Crystal record: Cs2ZnCl2Br2 (I4/mmm)

Cs2ZnCl2Br2 was built from Rb2CdCl2Br2 (I4/mmm; itself a constructed crystal) by replacing Rb by Cs, then replacing Cd by Zn.

Our DFT code relaxed the cell in r2SCAN, with our DFT code's soft PAW datasets, plane waves to 500 eV, Gaussian smearing of 0.02 eV. A copy was also relaxed with the hybrid HSE06 (VASP) and PBEsol (our DFT code).

Computing times, on virtual CPUs of a shared Intel Xeon server
Method | k-points | One run
r2SCAN (our DFT code) | 5×5×5 | 48 s on 1 CPU
PBEsol (our DFT code) | 5×5×5 | 45 s on 1 CPU
r2SCAN+D3(BJ) (our DFT code) | 5×5×5 | 69 s on 1 CPU
r2SCAN-L (VASP) | 5×5×5 | not given
r2SCAN0+SOC (our DFT code) | 3×3×3 | 3.2 min on 4 CPUs
HSE06 (VASP) | 3×3×3 | not given
One run is the wall time to compute the 7-atom cell from scratch, at fixed geometry with those k-points, plus any analysis of its bands, orbitals and charges, which differs between methods. Semilocal runs correct the energies, forces and stresses of r2SCAN0+SOC (our DFT code) and HSE06 (VASP) for a coarse k-mesh, and a single run's time leaves them out.

A machine-learned potential finds that this structure, once disturbed, distorts and gains at least 34 meV per atom. The formation energy's elemental references include the Br2 molecule. The HSE06 k-mesh is coarse, which can put its gap about 0.05 eV off.

The crystal is tetragonal (I4/mmm). Its primitive cell in POSCAR format:
Cs2ZnCl2Br2
1.0
0 -5.2141 0
-5.2141 0 0
2.607 -2.607 -8.5946
Cl Br Cs Zn
2 2 2 1
Direct
0.5 0 0
0 0.5 0
0.1469 0.8531 0.7062
0.8531 0.1469 0.2938
0.3636 0.6364 0.2727
0.6364 0.3636 0.7273
0 0 0

At 0 K, r2SCAN finds it unstable, with imaginary vibration at the zone centre (down to 80i cm⁻¹), though local-orbital WC in the program SIESTA finds no imaginary vibration at the zone centre.

Property | Method and value
Band gap (eV) | r2SCAN gives 3.46, HSE06 gives 4.20, PBEsol gives 2.92
Formation energy (eV/atom) | r2SCAN gives −1.819, HSE06 gives −1.665, PBEsol gives −1.618
Volume per atom (Å³) | r2SCAN gives 33.38, HSE06 gives 34.07, PBEsol gives 31.98
Bulk modulus (GPa) | HSE06 gives 14, PBEsol gives 17
Harmonic-mean electron mass (m_e) | r2SCAN gives 0.512, HSE06 gives 0.473, PBEsol gives 0.483
Mean electronic permittivity | r2SCAN gives 3.00, PBEsol gives 3.32

In r2SCAN the gap is indirect; the valence edge is mainly Br p and Cl p; the conduction edge is mainly Zn s and Br p.